Relaxed point defects in SrCaU2O8 (R-3m)

Each is one defect in a periodic cell, named by the atoms that it adds and removes. Nearby atoms may have rearranged, and its site needn't be the most stable one. Unless it was free, the lattice is the bulk crystal's, which may come from another functional.

Rh in place of one Ca atom (Ca6O56RhSr7U14, charge +2, atomic moments summing to 1 μB), loosely relaxed in HSE06:
84
Lattice="-9.7438 3.3754 0 -1.9488 10.1261 0 -1.9488 -1.1251 -12.0576" pbc="T T T"
Sr -7.801 2.229 -12.053
O -3.91 0.054 -10.897
O -9.779 3.375 -10.888
O -5.881 3.444 -10.862
O -3.848 6.734 -10.859
O -11.673 6.756 -10.896
O -7.804 6.751 -10.882
O -9.718 10.126 -10.867
O -7.871 2.289 -9.393
O -3.916 2.342 -9.419
O -9.715 5.641 -9.412
O -5.847 5.836 -9.415
O -7.715 8.944 -9.436
O -3.989 8.946 -9.436
O -11.606 8.972 -9.385
U -3.915 0.088 -8.954
U -9.759 3.399 -8.958
U -11.657 6.767 -8.958
U -5.857 3.415 -8.936
U -7.758 6.795 -8.896
U -3.926 6.804 -8.889
U -9.743 10.12 -8.933
O -5.894 1.136 -8.527
O -1.94 1.138 -8.52
O -7.743 4.593 -8.408
O -3.918 4.637 -8.412
O -9.62 7.841 -8.359
O -11.801 11.21 -8.383
O -5.851 7.998 -8.077
O -5.862 10.355 -7.062
O -5.834 3.346 -7.036
O -9.746 3.402 -7.037
O -1.935 3.38 -7.04
O -9.755 10.142 -7.017
O -7.512 6.802 -6.798
O -4.174 6.825 -6.797
Ca -1.969 1.12 -6.061
Ca -7.774 4.501 -6.005
Ca -3.893 4.517 -6.017
Ca -9.653 7.861 -6.023
Rh -5.845 7.875 -6.033
Ca -7.799 11.23 -6.048
Ca -11.783 11.261 -6.041
O -7.519 8.923 -5.267
O -4.181 8.946 -5.269
O -7.81 2.24 -5.026
O -3.909 2.273 -5.029
O -5.829 5.392 -5.005
O -9.742 5.593 -5.029
O -11.681 8.982 -5.048
O -5.839 7.75 -3.99
O -1.998 1.028 -3.657
O -9.635 7.912 -3.682
O -7.775 11.11 -3.653
O -11.817 11.282 -3.704
O -7.804 4.484 -3.546
O -3.849 4.484 -3.54
U -7.766 8.943 -3.178
U -3.934 8.953 -3.168
U -3.885 2.206 -3.129
U -5.828 5.532 -3.112
U -9.727 5.597 -3.109
U -1.949 5.627 -3.132
U -9.778 12.355 -3.109
O -1.872 3.333 -2.671
O -9.771 3.355 -2.652
O -5.843 9.913 -2.652
O -9.83 10.149 -2.681
O -5.827 3.278 -2.648
O -7.702 6.801 -2.631
O -3.978 6.802 -2.627
O -3.864 2.179 -1.204
O -9.707 5.621 -1.178
O -5.834 5.564 -1.17
O -1.974 5.621 -1.198
O -7.841 9.014 -1.208
O -3.889 8.998 -1.182
O -9.761 12.366 -1.171
Sr -1.942 3.391 -0.011
Sr -7.765 6.768 -0.001
Sr -3.898 6.798 -0.005
Sr -9.743 10.124 -0.004
Sr -5.845 10.075 -0.002
Sr -1.976 10.103 -0.007

Rh in place of one Ca atom (Ca6O56RhSr7U14, charge +1, atomic moments summing to 2 μB), loosely relaxed in HSE06:
84
Lattice="-9.7438 3.3754 0 -1.9488 10.1261 0 -1.9488 -1.1251 -12.0576" pbc="T T T"
Sr -3.899 2.244 -12.054
Sr -3.92 8.988 -12.055
O -3.901 0.012 -10.869
O -9.773 3.356 -10.889
O -5.848 3.415 -10.89
O -11.689 6.746 -10.904
O -7.805 6.74 -10.865
O -3.885 6.74 -10.866
O -9.706 10.107 -10.887
O -7.793 2.253 -9.438
O -3.905 2.272 -9.425
O -9.756 5.608 -9.42
O -5.848 5.728 -9.398
O -7.705 8.943 -9.397
O -3.984 8.949 -9.402
O -11.666 8.992 -9.422
U -11.689 6.749 -8.956
U -9.752 3.368 -8.949
U -5.847 3.387 -8.947
U -7.802 6.741 -8.897
U -3.881 6.746 -8.906
U -9.73 10.117 -8.948
U -5.852 10.139 -8.907
O -5.842 1.105 -8.457
O -11.708 11.253 -8.456
O -1.97 1.105 -8.449
O -7.78 4.516 -8.447
O -3.903 4.527 -8.448
O -9.71 7.863 -8.44
O -5.843 7.876 -8.051
O -9.731 3.385 -7.028
O -5.843 3.356 -7.026
O -1.948 3.373 -7.026
O -9.759 10.132 -7.027
O -7.798 6.736 -6.933
O -3.873 6.743 -6.947
O -5.855 10.15 -6.949
Ca -1.96 1.118 -6.036
Ca -7.784 4.503 -6.029
Ca -3.895 4.508 -6.034
Ca -9.733 7.866 -6.031
Rh -5.845 7.873 -6.033
Ca -7.796 11.239 -6.032
Ca -11.703 11.256 -6.034
O -5.837 5.596 -5.116
O -7.818 9.004 -5.118
O -3.893 9.01 -5.132
O -7.796 2.247 -5.04
O -3.902 2.264 -5.038
O -9.757 5.611 -5.037
O -11.676 8.992 -5.038
O -5.847 7.871 -4.015
O -1.963 1.106 -3.619
O -7.774 4.516 -3.617
O -3.9 4.516 -3.609
O -9.728 7.868 -3.611
O -7.789 11.22 -3.617
O -11.725 11.26 -3.625
U -5.84 5.607 -3.159
U -7.81 9 -3.161
U -3.889 9.007 -3.169
U -7.799 2.248 -3.109
U -3.896 2.235 -3.118
U -9.736 5.627 -3.116
U -1.961 5.629 -3.118
O -7.708 6.798 -2.664
O -3.988 6.803 -2.668
O -5.844 10.02 -2.67
O -5.838 3.35 -2.642
O -9.731 3.389 -2.645
O -1.949 3.368 -2.625
O -9.77 10.128 -2.643
O -3.896 2.207 -1.175
O -9.713 5.64 -1.176
O -5.843 5.608 -1.197
O -1.987 5.641 -1.178
O -7.805 9.008 -1.201
O -3.887 9.008 -1.201
O -9.745 12.376 -1.162
Sr -5.845 3.378 -0.011
Sr -7.771 6.759 -0.012
Sr -3.914 6.783 -0.005
Sr -9.743 10.124 -0.004
Sr -5.829 10.09 -0.003

Rh in place of one Ca atom (Ca6O56RhSr7U14, atomic moments summing to 0.9 μB), loosely relaxed in HSE06:
84
Lattice="-9.7438 3.3754 0 -1.9488 10.1261 0 -1.9488 -1.1251 -12.0576" pbc="T T T"
O -7.812 6.758 -10.955
O -3.899 0.014 -10.886
O -9.762 3.366 -10.904
O -5.863 3.378 -10.893
O -11.687 6.749 -10.905
O -3.862 6.738 -10.945
O -9.737 10.135 -10.89
O -9.713 5.635 -9.476
O -5.85 5.672 -9.511
O -3.904 8.947 -9.456
O -11.676 8.988 -9.455
O -7.792 8.958 -9.454
O -7.842 2.266 -9.423
O -3.896 2.291 -9.433
U -3.903 0.044 -8.952
U -9.752 3.359 -8.966
U -5.858 3.394 -8.962
U -11.683 6.748 -8.968
U -7.828 6.743 -9.006
U -3.861 6.741 -8.993
U -9.736 10.119 -8.951
O -5.875 1.131 -8.51
O -1.917 1.122 -8.512
O -7.78 4.537 -8.467
O -3.909 4.559 -8.467
O -9.719 7.844 -8.432
O -5.849 7.88 -8.396
O -11.727 11.202 -8.427
O -5.848 10.259 -7.083
O -9.745 3.366 -7.038
O -5.845 3.371 -7.035
O -1.959 3.362 -7.042
O -9.73 10.116 -7.028
O -7.795 6.72 -6.948
O -3.902 6.728 -6.936
Rh -5.85 7.005 -6.614
Ca -1.964 1.099 -6.004
Ca -7.816 4.476 -6.002
Ca -3.878 4.479 -6
Ca -9.715 7.867 -5.983
Ca -11.716 11.241 -5.983
Ca -7.782 11.231 -6.006
O -7.801 2.242 -5.057
O -9.761 5.614 -5.051
O -5.848 5.663 -5.061
O -3.894 2.253 -5.046
O -11.672 8.988 -5.044
O -7.841 9.038 -4.983
O -3.856 9.029 -4.988
O -1.946 1.154 -3.588
O -7.796 4.497 -3.628
O -3.902 4.507 -3.623
O -9.757 7.848 -3.584
O -11.673 11.235 -3.59
O -7.802 11.306 -3.595
O -5.849 7.858 -3.436
U -7.791 2.255 -3.106
U -3.904 2.27 -3.092
U -9.755 5.615 -3.098
U -1.939 5.621 -3.093
U -5.849 5.666 -3.076
U -7.783 9.001 -3.097
U -3.909 9.001 -3.102
O -9.735 3.377 -2.613
O -5.848 3.421 -2.601
O -1.971 3.389 -2.593
O -7.815 6.713 -2.591
O -3.876 6.725 -2.595
O -9.728 10.12 -2.608
O -5.854 10.168 -2.612
O -3.903 9.011 -1.152
O -3.912 2.27 -1.131
O -9.767 5.617 -1.138
O -5.845 5.633 -1.115
O -1.934 5.625 -1.135
O -7.785 8.997 -1.148
O -9.733 12.382 -1.149
Sr -5.855 3.386 -0.014
Sr -1.956 3.385 -0.016
Sr -7.802 6.742 -0.028
Sr -3.893 6.758 -0.026
Sr -9.73 10.127 -0.032
Sr -5.847 10.136 -0.024
Sr -11.694 13.494 -0.022

Rh in place of one Ca atom (Ca6O56RhSr7U14, charge -1), loosely relaxed in HSE06:
84
Lattice="-9.7438 3.3754 0 -1.9488 10.1261 0 -1.9488 -1.1251 -12.0576" pbc="T T T"
O -3.899 0.004 -10.895
O -9.759 3.372 -10.915
O -5.852 3.36 -10.91
O -3.871 6.748 -10.927
O -11.683 6.752 -10.908
O -7.812 6.756 -10.932
O -9.744 10.131 -10.907
O -9.727 5.625 -9.462
O -5.847 5.622 -9.548
O -11.689 8.994 -9.454
O -7.821 2.27 -9.448
O -3.892 2.273 -9.442
O -7.8 8.98 -9.443
O -3.896 8.98 -9.441
U -3.901 0.027 -8.951
U -9.747 3.363 -8.963
U -5.852 3.393 -8.96
U -11.685 6.749 -8.957
U -7.809 6.732 -8.963
U -3.886 6.731 -8.956
U -9.74 10.125 -8.957
O -5.873 1.132 -8.502
O -1.921 1.13 -8.479
O -7.783 4.516 -8.452
O -3.907 4.527 -8.451
O -9.753 7.862 -8.457
O -5.848 7.853 -8.45
O -11.689 11.231 -8.457
O -5.853 10.243 -7.077
O -5.846 3.337 -7.027
O -9.744 3.368 -7.025
O -1.954 3.371 -7.023
O -7.878 6.761 -6.955
O -9.734 10.124 -7.021
O -3.817 6.769 -6.948
Rh -5.848 6.83 -6.743
Ca -1.967 1.102 -6.013
Ca -7.797 4.502 -6.023
Ca -3.896 4.503 -6.021
Ca -9.722 7.879 -5.999
Ca -7.781 11.229 -6.018
Ca -11.71 11.256 -5.999
O -7.796 2.25 -5.051
O -5.847 5.629 -5.079
O -3.894 2.253 -5.042
O -9.768 5.616 -5.04
O -11.671 8.998 -5.034
O -7.862 9.056 -4.966
O -3.837 9.051 -4.971
O -1.95 1.16 -3.577
O -7.798 4.504 -3.623
O -3.898 4.51 -3.618
O -9.763 7.855 -3.577
O -11.667 11.245 -3.585
O -7.801 11.308 -3.588
O -5.849 7.858 -3.445
U -7.79 2.262 -3.107
U -3.905 2.274 -3.095
U -9.753 5.62 -3.098
U -1.941 5.626 -3.093
U -5.848 5.67 -3.104
U -7.786 9.004 -3.089
U -3.909 9.003 -3.094
O -9.735 3.383 -2.604
O -5.848 3.419 -2.602
O -1.97 3.391 -2.585
O -7.817 6.721 -2.594
O -3.872 6.731 -2.601
O -9.73 10.126 -2.6
O -5.855 10.169 -2.608
O -3.911 2.27 -1.133
O -9.763 5.62 -1.138
O -5.845 5.639 -1.133
O -1.935 5.627 -1.133
O -7.784 8.997 -1.141
O -3.905 9.008 -1.147
O -9.735 12.386 -1.148
Sr -5.852 3.388 -0.008
Sr -1.95 3.381 0
Sr -7.799 6.746 -0.014
Sr -3.895 6.754 -0.009
Sr -9.736 10.129 -0.014
Sr -5.848 10.133 -0.004
Sr -1.951 10.12 -0.002

Ti in place of one Sr atom (Ca7O56Sr6TiU14, charge +2), loosely relaxed in r2SCAN:
84
Lattice="-9.7438 3.3754 0 -1.9488 10.1261 0 -1.9488 -1.1251 -12.0576" pbc="T T T"
Ti -3.911 9 -11.483
O -3.588 -0.196 -11.075
O -10.083 3.188 -11.083
O -3.899 7.124 -11.08
O -5.852 3.37 -10.896
O -7.798 6.731 -10.906
O -11.716 6.753 -10.906
O -9.74 10.133 -10.907
O -3.894 2.118 -9.487
O -7.917 2.301 -9.491
O -9.771 5.509 -9.495
O -5.749 5.695 -9.491
O -7.7 9.033 -9.491
O -3.908 8.998 -9.536
O -11.784 9.073 -9.49
U -5.854 3.369 -8.962
U -11.701 6.719 -8.972
U -7.78 6.762 -8.972
U -9.773 10.137 -8.971
U -9.743 3.386 -8.92
U -3.9 6.732 -8.921
U -5.877 10.123 -8.915
O -9.752 7.868 -8.581
O -5.907 1.133 -8.484
O -3.892 4.446 -8.489
O -7.762 4.535 -8.49
O -1.954 1.032 -8.406
O -5.78 7.916 -8.401
O -11.777 11.295 -8.407
O -9.696 3.407 -6.971
O -5.855 3.374 -7.031
O -1.927 3.36 -7.045
O -3.902 6.683 -6.975
O -7.809 6.778 -7.044
O -9.78 10.1 -7.043
O -5.91 10.155 -6.969
Ca -1.957 1.12 -5.972
Ca -7.784 4.514 -5.989
Ca -3.899 4.479 -5.978
Ca -9.749 7.871 -5.985
Ca -5.856 7.876 -5.956
Ca -11.703 11.24 -5.973
Ca -7.819 11.252 -5.974
O -7.783 2.236 -5.06
O -3.916 2.256 -5.057
O -5.838 5.63 -5.058
O -9.749 5.651 -5.058
O -11.692 8.969 -5.06
O -3.92 8.985 -5.062
O -7.813 8.993 -5.047
O -1.987 1.134 -3.611
O -7.769 4.521 -3.619
O -3.904 4.496 -3.571
O -9.755 7.89 -3.57
O -5.867 7.86 -3.564
O -11.697 11.206 -3.614
O -7.781 11.241 -3.573
U -3.913 2.239 -3.079
U -7.83 2.267 -3.084
U -9.751 5.582 -3.083
U -5.853 5.633 -3.079
U -1.947 5.615 -3.081
U -7.802 8.997 -3.07
U -3.869 9.013 -3.076
O -9.748 3.368 -2.886
O -5.874 3.367 -2.569
O -1.942 3.352 -2.567
O -7.833 6.734 -2.56
O -3.897 6.77 -2.564
O -5.826 10.102 -2.557
O -9.744 10.152 -2.561
O -3.926 2.245 -1.092
O -9.758 5.354 -1.095
O -5.846 5.64 -1.091
O -1.942 5.605 -1.093
O -7.804 8.999 -1.089
O -3.662 9.132 -1.086
O -9.97 12.507 -1.1
Sr -1.932 3.311 -0.047
Sr -5.916 3.38 -0.049
Sr -7.847 6.701 -0.046
Sr -3.865 6.797 -0.048
Sr -5.791 10.107 -0.044
Sr -9.771 10.186 -0.045

Ti in place of one Sr atom (Ca7O56Sr6TiU14), loosely relaxed in r2SCAN:
84
Lattice="-9.7438 3.3754 0 -1.9488 10.1261 0 -1.9488 -1.1251 -12.0576" pbc="T T T"
Ti -3.916 8.989 -11.432
O -3.585 -0.194 -11.119
O -10.102 3.18 -11.136
O -3.894 7.116 -11.124
O -5.853 3.371 -10.923
O -7.801 6.731 -10.929
O -11.713 6.752 -10.933
O -9.74 10.132 -10.932
O -3.908 2.136 -9.502
O -7.909 2.302 -9.51
O -9.767 5.523 -9.494
O -5.768 5.683 -9.492
O -7.715 9.042 -9.498
O -3.914 8.985 -9.538
O -11.775 9.054 -9.494
U -5.854 3.374 -8.961
U -11.702 6.721 -8.974
U -7.778 6.751 -8.967
U -9.77 10.132 -8.972
U -9.74 3.384 -8.916
U -3.897 6.726 -8.912
U -5.878 10.122 -8.911
O -5.921 1.144 -8.45
O -3.893 4.431 -8.461
O -7.755 4.536 -8.451
O -9.746 7.87 -8.544
O -1.968 1.039 -8.401
O -5.795 7.91 -8.385
O -11.766 11.288 -8.392
O -5.851 3.377 -6.998
O -1.926 3.352 -7.016
O -7.805 6.777 -7.009
O -9.782 10.102 -7.012
O -9.697 3.408 -6.932
O -3.902 6.679 -6.929
O -5.915 10.154 -6.926
Ca -1.956 1.11 -5.995
Ca -7.786 4.512 -6.01
Ca -3.896 4.48 -6.004
Ca -9.749 7.874 -6.019
Ca -5.846 7.879 -5.98
Ca -11.71 11.247 -5.994
Ca -7.819 11.25 -6
O -7.783 2.236 -5.057
O -3.916 2.26 -5.051
O -9.748 5.647 -5.059
O -5.843 5.633 -5.053
O -11.685 8.969 -5.054
O -3.913 8.989 -5.052
O -7.814 8.99 -5.04
O -1.983 1.138 -3.609
O -7.768 4.519 -3.614
O -3.905 4.506 -3.583
O -9.752 7.877 -3.575
O -5.86 7.868 -3.568
O -11.692 11.209 -3.609
O -7.788 11.242 -3.576
U -3.912 2.247 -3.082
U -7.819 2.262 -3.093
U -9.749 5.6 -3.094
U -5.851 5.632 -3.084
U -1.945 5.613 -3.085
U -7.803 8.995 -3.071
U -3.87 9.015 -3.083
O -9.746 3.371 -2.84
O -5.859 3.374 -2.581
O -1.959 3.366 -2.581
O -7.813 6.745 -2.573
O -3.896 6.763 -2.57
O -9.743 10.131 -2.575
O -5.835 10.114 -2.565
O -3.923 2.249 -1.098
O -9.76 5.448 -1.136
O -5.846 5.638 -1.096
O -1.942 5.606 -1.098
O -7.802 8.999 -1.092
O -3.722 9.099 -1.116
O -9.899 12.46 -1.135
Sr -1.936 3.315 -0.03
Sr -5.918 3.381 -0.03
Sr -7.845 6.698 -0.024
Sr -3.862 6.794 -0.025
Sr -5.795 10.113 -0.02
Sr -9.768 10.178 -0.024

Ti in place of one Sr atom (Ca7O56Sr6TiU14, charge +1, atomic moments summing to 1 μB), loosely relaxed in r2SCAN:
84
Lattice="-9.7438 3.3754 0 -1.9488 10.1261 0 -1.9488 -1.1251 -12.0576" pbc="T T T"
Ti -3.906 8.997 -11.463
O -3.588 -0.198 -11.088
O -10.091 3.182 -11.107
O -3.893 7.13 -11.107
O -5.853 3.375 -10.917
O -7.799 6.733 -10.92
O -11.719 6.75 -10.921
O -9.742 10.133 -10.918
O -3.905 2.111 -9.511
O -7.888 2.292 -9.491
O -9.769 5.548 -9.486
O -5.765 5.683 -9.492
O -7.702 9.043 -9.505
O -3.908 8.995 -9.535
O -11.77 9.052 -9.492
U -5.859 3.376 -8.965
U -11.699 6.723 -8.971
U -7.777 6.75 -8.968
U -9.773 10.139 -8.966
U -9.746 3.377 -8.91
U -3.892 6.741 -8.92
U -5.874 10.127 -8.919
O -5.897 1.126 -8.461
O -3.893 4.421 -8.482
O -7.754 4.543 -8.469
O -9.74 7.883 -8.543
O -1.974 1.042 -8.403
O -5.792 7.927 -8.4
O -11.759 11.281 -8.391
O -5.856 3.372 -7.017
O -1.923 3.36 -7.03
O -3.9 6.684 -6.953
O -7.803 6.777 -7.024
O -9.771 10.107 -7.023
O -5.904 10.151 -6.96
O -9.704 3.403 -6.937
Ca -1.952 1.115 -5.981
Ca -7.793 4.506 -5.999
Ca -3.901 4.485 -5.994
Ca -9.746 7.876 -5.997
Ca -5.849 7.872 -5.971
Ca -11.71 11.246 -5.982
Ca -7.811 11.25 -5.983
O -7.778 2.231 -5.054
O -3.916 2.26 -5.056
O -5.846 5.627 -5.054
O -9.75 5.656 -5.053
O -11.687 8.966 -5.055
O -3.924 8.986 -5.057
O -7.812 8.993 -5.042
O -1.99 1.137 -3.611
O -7.773 4.519 -3.615
O -3.905 4.498 -3.577
O -9.752 7.889 -3.565
O -5.868 7.86 -3.568
O -11.698 11.205 -3.613
O -7.782 11.242 -3.572
U -3.913 2.243 -3.082
U -7.828 2.266 -3.086
U -9.752 5.589 -3.084
U -5.855 5.629 -3.08
U -1.947 5.615 -3.082
U -7.804 8.997 -3.069
U -3.874 9.012 -3.081
O -9.752 3.368 -2.871
O -5.869 3.371 -2.573
O -1.948 3.359 -2.573
O -7.827 6.736 -2.562
O -3.9 6.764 -2.571
O -9.745 10.147 -2.565
O -5.833 10.104 -2.566
O -3.925 2.243 -1.095
O -9.763 5.387 -1.111
O -5.849 5.638 -1.094
O -1.944 5.609 -1.094
O -7.803 8.997 -1.09
O -3.699 9.114 -1.107
O -9.946 12.492 -1.115
Sr -1.935 3.31 -0.048
Sr -5.918 3.381 -0.043
Sr -7.848 6.697 -0.039
Sr -3.865 6.8 -0.045
Sr -5.791 10.108 -0.045
Sr -9.77 10.185 -0.042

Ti in place of one Sr atom (Ca7O56Sr6TiU14, charge +2), loosely relaxed in HSE06:
84
Lattice="-9.7438 3.3754 0 -1.9488 10.1261 0 -1.9488 -1.1251 -12.0576" pbc="T T T"
Ti -3.907 8.996 -11.355
O -3.575 -0.209 -11.069
O -10.101 3.185 -11.075
O -3.89 7.133 -11.071
O -5.854 3.369 -10.855
O -11.722 6.739 -10.873
O -7.785 6.733 -10.873
O -9.746 10.147 -10.873
O -3.898 2.068 -9.484
O -7.957 2.332 -9.487
O -9.766 5.479 -9.494
O -5.706 5.716 -9.485
O -3.906 8.994 -9.509
O -11.809 9.078 -9.49
O -7.679 9.054 -9.491
U -5.855 3.373 -8.95
U -11.695 6.706 -8.971
U -7.77 6.772 -8.969
U -9.788 10.137 -8.971
U -9.73 3.399 -8.912
U -3.89 6.712 -8.917
U -5.891 10.126 -8.914
O -9.75 7.868 -8.626
O -5.944 1.148 -8.485
O -3.884 4.404 -8.491
O -7.734 4.561 -8.482
O -1.946 1.013 -8.389
O -5.77 7.933 -8.388
O -11.792 11.293 -8.391
O -11.647 6.727 -7.077
O -7.816 6.805 -7.072
O -9.791 10.081 -7.075
O -9.672 3.415 -6.98
O -5.855 3.373 -7.048
O -3.903 6.655 -6.988
O -5.934 10.172 -6.982
Ca -1.956 1.108 -5.956
Ca -7.786 4.514 -5.966
Ca -3.9 4.483 -5.957
Ca -11.713 11.242 -5.957
Ca -7.815 11.249 -5.95
Ca -9.75 7.874 -5.95
Ca -5.848 7.885 -5.945
O -7.784 2.234 -5.032
O -3.916 2.263 -5.037
O -5.844 5.634 -5.039
O -9.75 5.651 -5.032
O -11.69 8.964 -5.038
O -7.818 8.994 -5.017
O -3.915 8.987 -5.039
O -1.994 1.139 -3.605
O -7.768 4.525 -3.609
O -3.905 4.503 -3.577
O -9.758 7.887 -3.562
O -5.865 7.861 -3.567
O -11.695 11.196 -3.607
O -7.78 11.245 -3.567
U -3.914 2.247 -3.083
U -7.827 2.265 -3.087
U -9.753 5.59 -3.087
U -5.852 5.633 -3.084
U -1.947 5.611 -3.083
U -7.804 8.997 -3.065
U -3.871 9.011 -3.085
O -9.75 3.367 -2.865
O -5.862 3.377 -2.59
O -1.957 3.363 -2.587
O -7.822 6.745 -2.578
O -3.899 6.758 -2.585
O -9.739 10.139 -2.579
O -5.837 10.104 -2.578
O -9.76 5.448 -1.154
O -9.894 12.462 -1.155
O -3.926 2.244 -1.119
O -5.845 5.642 -1.119
O -1.944 5.606 -1.118
O -7.799 8.998 -1.109
O -3.746 9.079 -1.148
Sr -1.937 3.303 -0.077
Sr -5.923 3.39 -0.078
Sr -7.844 6.693 -0.072
Sr -3.855 6.798 -0.075
Sr -5.786 10.114 -0.073
Sr -9.774 10.183 -0.073

Ti in place of one Sr atom (Ca7O56Sr6TiU14, charge +1, atomic moments summing to 1 μB), relaxed in HSE06:
84
Lattice="-9.7438 3.3754 0 -1.9488 10.1261 0 -1.9488 -1.1251 -12.0576" pbc="T T T"
Ti -3.92 8.991 -11.35
O -3.586 -0.182 -11.068
O -10.134 3.166 -11.133
O -3.87 7.12 -11.082
O -5.862 3.378 -10.873
O -11.726 6.734 -10.893
O -7.777 6.739 -10.879
O -9.743 10.13 -10.883
O -3.921 2.103 -9.507
O -7.876 2.272 -9.457
O -9.768 5.58 -9.465
O -5.674 5.72 -9.509
O -11.806 9.041 -9.509
O -3.944 8.974 -9.501
O -7.677 9.057 -9.499
U -5.854 3.354 -8.959
U -11.689 6.718 -8.98
U -7.773 6.772 -8.967
U -9.781 10.145 -8.967
U -9.743 3.393 -8.891
U -3.888 6.703 -8.915
U -5.892 10.139 -8.902
O -9.737 7.921 -8.579
O -3.885 4.405 -8.468
O -7.692 4.581 -8.51
O -2.01 1.042 -8.404
O -5.897 1.121 -8.447
O -5.799 7.919 -8.377
O -11.808 11.228 -8.404
O -11.642 6.735 -7.075
O -7.828 6.792 -7.062
O -9.785 10.117 -7.058
O -5.859 3.364 -7.047
O -3.915 6.657 -6.974
O -5.917 10.152 -6.959
O -9.693 3.404 -6.913
Ca -1.943 1.099 -5.974
Ca -7.801 4.504 -5.987
Ca -3.903 4.483 -5.975
Ca -9.752 7.888 -5.979
Ca -5.851 7.876 -5.96
Ca -7.803 11.243 -5.966
Ca -11.72 11.261 -5.975
O -7.768 2.227 -5.031
O -3.916 2.266 -5.039
O -5.849 5.632 -5.038
O -9.75 5.667 -5.035
O -11.69 8.964 -5.042
O -7.817 8.99 -5.02
O -3.928 8.979 -5.029
O -1.994 1.141 -3.611
O -7.768 4.525 -3.614
O -3.909 4.506 -3.583
O -9.759 7.89 -3.567
O -5.872 7.857 -3.565
O -11.693 11.196 -3.613
O -7.77 11.239 -3.569
U -3.912 2.246 -3.086
U -7.82 2.26 -3.094
U -9.755 5.598 -3.095
U -5.856 5.631 -3.084
U -1.949 5.615 -3.089
U -7.802 8.993 -3.066
U -3.871 9.011 -3.081
O -9.751 3.367 -2.868
O -5.859 3.376 -2.587
O -1.965 3.369 -2.591
O -7.821 6.746 -2.572
O -3.899 6.76 -2.58
O -9.735 10.132 -2.581
O -5.832 10.102 -2.571
O -9.772 5.473 -1.17
O -9.878 12.444 -1.171
O -3.928 2.245 -1.119
O -5.846 5.638 -1.115
O -1.943 5.608 -1.121
O -7.796 8.995 -1.107
O -3.738 9.085 -1.141
Sr -1.945 3.309 -0.064
Sr -5.927 3.381 -0.056
Sr -7.845 6.691 -0.05
Sr -3.85 6.802 -0.063
Sr -5.782 10.117 -0.058
Sr -9.771 10.177 -0.06

W in place of one Ca atom (Ca6O56Sr7U14W, charge +4), loosely relaxed in r2SCAN:
84
Lattice="-9.7438 3.3754 0 -1.9488 10.1261 0 -1.9488 -1.1251 -12.0576" pbc="T T T"
Sr -7.783 2.238 -12.026
Sr -5.863 5.686 -12.036
Sr -7.761 8.963 -12.031
Sr -3.924 8.992 -12.036
O -11.689 6.747 -10.956
O -3.836 6.708 -11.02
O -3.902 0.054 -10.878
O -9.817 3.309 -10.888
O -5.853 3.472 -10.874
O -7.827 6.746 -10.882
O -9.676 10.088 -10.908
O -7.838 2.237 -9.452
O -9.757 5.597 -9.471
O -11.698 9.012 -9.52
O -3.896 2.326 -9.448
O -5.773 5.964 -9.297
O -4.17 8.731 -9.305
O -7.644 8.921 -9.298
U -9.725 3.355 -8.956
U -11.679 6.735 -9.004
U -3.789 6.684 -9.025
U -9.718 10.123 -8.967
U -3.929 0.126 -8.925
U -5.848 3.393 -8.938
U -7.915 6.722 -8.926
O -1.915 1.058 -8.553
O -5.883 1.168 -8.521
O -7.741 4.48 -8.533
O -9.794 7.897 -8.521
O -3.88 4.569 -8.442
O -11.729 11.216 -8.445
O -6.044 7.988 -7.278
O -3.902 0.372 -7.04
O -1.934 3.334 -7.042
O -9.688 3.38 -7.013
O -5.83 3.358 -7
O -8.114 6.57 -7.04
O -9.73 10.126 -7.023
O -3.768 6.678 -6.703
Ca -1.914 1.134 -6.088
Ca -7.782 4.484 -6.064
Ca -3.832 4.378 -6.037
Ca -9.754 7.866 -6.031
Ca -11.561 11.266 -6.031
Ca -7.796 11.252 -6.014
W -5.197 7.498 -5.841
O -3.969 8.88 -5.368
O -5.767 5.746 -5.347
O -7.765 2.241 -5.034
O -3.878 2.252 -5.014
O -9.744 5.61 -5.032
O -11.65 8.974 -5.026
O -7.947 9.078 -5.035
O -5.811 7.862 -4.05
O -1.92 1.004 -3.674
O -7.695 4.528 -3.665
O -3.968 4.572 -3.623
O -11.806 11.308 -3.638
O -9.734 7.833 -3.529
O -7.758 11.261 -3.535
U -3.888 2.223 -3.084
U -7.773 2.262 -3.085
U -9.728 5.62 -3.109
U -5.849 5.573 -3.054
U -1.967 5.624 -3.105
U -7.84 9.02 -3.14
U -3.857 9.045 -3.082
O -2 3.329 -2.666
O -9.805 10.152 -2.66
O -9.704 3.396 -2.602
O -5.829 3.403 -2.57
O -7.624 6.75 -2.636
O -4.049 6.846 -2.606
O -5.769 9.982 -2.64
O -2.008 5.627 -1.179
O -9.729 5.654 -1.172
O -7.795 9 -1.199
O -3.891 2.194 -1.14
O -5.837 5.589 -1.072
O -3.858 9.038 -1.101
O -9.728 12.388 -1.142
Sr -9.724 10.115 -0.055
Sr -1.963 3.389 -0.01
Sr -7.782 6.738 -0.001
